Relaxed structures from a DFT study of an O vacancy holding one H in amorphous In-Ga-Zn oxide (In:Ga:Zn = 3:1:2)

They can include metastable forms and reference structures, such as a clean host or a free molecule. Learned potentials proposed many of the starting structures, and made any amorphous part.

A periodic cell (Ga12HIn36O95Zn24, charge +1), relaxed in HSE06:
168
Lattice="12.8724 0 0 0 12.8724 0 0 0 12.8724" pbc="T T T"
O 0.704 3.159 0.121
O 8.319 9.334 0.101
O 8.931 5.085 0.243
In 2.508 12.008 0.241
O 4.599 2.399 0.321
In 11.576 11.881 0.413
Zn 8.181 11.317 0.514
Zn 2.379 2.16 0.624
In 1.858 8.632 0.598
O 3.349 10.186 0.714
Ga 11.896 2.435 0.864
Ga 7.116 5.303 1.013
O 12.164 5.278 1.044
In 5.793 0.903 1.175
Zn 8.464 2.509 1.221
O 12.201 0.675 1.427
Ga 11.859 8.722 1.369
O 7.682 6.989 1.488
Ga 4.717 7.432 1.47
Zn 10.331 5.021 1.637
O 10.448 7.599 1.583
O 2.923 7.308 1.712
Ga 0.774 4.434 1.822
O 2.291 0.533 1.908
O 10.241 2.919 1.898
O 2.511 3.699 2.012
O 7.001 3.735 1.952
In 4.571 3.882 2.011
In 7.44 8.957 2.036
O 11.425 10.418 1.972
O 5.364 5.822 2.104
O 7.383 10.98 2.147
O 7.577 1.108 2.293
Zn 4.41 10.488 2.322
O 0.595 8.763 2.398
O 5.433 8.761 2.562
O 4.989 12.32 2.57
O 12.697 2.962 2.655
O 5.064 2.074 2.984
In 0.502 0.802 3.254
O 1.089 5.616 3.344
O 9.604 5.332 3.397
In 3.609 0.742 3.563
Ga 10.951 2.84 3.598
In 9.808 7.341 3.63
In 2.033 7.738 3.59
In 7.097 12.371 3.592
O 3.247 9.734 3.696
In 6.964 2.687 3.757
O 8.572 8.933 3.803
In 12.43 9.938 4.032
Zn 5.52 5.888 4.146
O 0.821 11.729 4.069
Zn 2.368 3.987 4.251
O 4.299 4.345 4.264
O 11.582 1.255 4.447
O 11.642 7.737 4.429
O 2.128 1.912 4.598
O 9.039 2.622 4.606
In 4.941 8.873 4.719
O 8.835 11.846 4.702
O 3.633 7.125 4.814
O 6.352 10.655 4.848
In 12.607 5.845 4.874
O 11.381 4.031 5.026
O 6.333 7.374 5.034
Ga 8.16 10.19 5.033
Zn 10.577 12.539 5.049
O 6.801 0.985 5.137
O 6.909 4.343 5.107
O 1.083 8.863 5.205
In 9.051 4.678 5.321
In 2.287 10.729 5.276
O 3.611 12.584 5.439
O 11.465 10.956 5.709
O 9.249 6.755 5.797
O 1.785 5.109 5.873
Ga 8.3 1.567 6.022
Zn 5.193 3.914 5.957
Zn 5.196 11.616 6.083
O 4.096 9.982 6.304
In 11.373 2.356 6.397
Ga 3.098 6.319 6.368
O 9.895 0.892 6.618
In 2.858 1.297 6.623
In 7.508 7.43 6.68
O 8.37 9.596 6.793
O 12.604 6.522 6.86
Zn 10.755 7.174 6.918
O 4.631 2.438 7.069
Zn 10.215 10.287 7.135
O 0.04 0.939 7.235
O 4.441 5.342 7.244
O 1.359 10.643 7.215
O 9.388 4.004 7.284
In 0.649 8.493 7.306
Zn 0.835 5.048 7.606
O 7.65 2.085 7.714
O 12.34 3.646 7.734
O 2.622 7.6 7.664
O 11.403 8.884 7.706
In 12.613 11.799 7.71
O 2.107 2.777 7.813
O 6.033 8.41 7.934
O 6.059 11.963 7.892
Zn 4.046 9.005 7.986
O 7.277 5.84 8.125
In 5.84 1.446 8.447
Ga 0.499 2.248 8.442
Ga 7.773 3.936 8.414
H 5.24 11.83 8.4
O 10.681 11.753 8.396
O 3.39 0.285 8.535
Zn 9.544 0.743 8.557
Zn 5.484 6.476 8.57
In 7.128 10.112 8.577
In 3.716 3.905 8.665
O 10.18 6.544 8.719
In 10.763 4.435 9
In 2.874 11.141 8.988
O 1.983 5.1 9.145
O 10.655 2.189 9.219
O 6.003 3.569 9.303
O 0.436 8.145 9.515
Zn 8.518 6.331 9.735
In 10.99 8.235 9.713
O 8.819 9.688 9.698
O 0.903 11.519 9.656
O 8.486 12.761 9.906
O 8.813 4.345 9.95
O 4.388 6.875 10.053
In 2.251 6.998 10.068
O 0.456 2.055 10.239
O 5.435 1.079 10.425
Zn 3.392 1.152 10.396
In 10.04 11.416 10.428
O 12.173 4.676 10.527
O 6.089 10.235 10.501
O 3.419 3.169 10.601
Ga 11.483 1.814 10.775
In 0.504 9.793 10.942
O 11.332 9.907 10.891
Zn 0.733 0.04 11.005
In 1.317 3.967 11.018
O 7.587 7.216 11.108
Zn 5.636 12.114 11.095
O 11.682 0.03 11.192
Zn 7.596 9.179 11.214
O 3.738 11.558 11.247
In 5.649 3.106 11.43
O 10.564 7.046 11.397
O 2.383 8.78 11.365
Zn 5.708 6.595 11.46
Zn 8.175 0.64 11.628
In 4.305 9.556 11.566
Zn 9.145 3.724 11.742
O 1.532 5.929 11.774
O 2.252 0.835 11.951
In 12.336 6.186 12.044
O 7.716 2.397 12.232
O 10.77 2.618 12.226
O 6 4.941 12.395
O 9.618 12.095 12.482
O 0.648 11.19 12.585
O 6.697 12.539 12.63
O 5.17 8.042 12.677
O 12.816 8.291 12.693
In 9.089 7.296 12.798
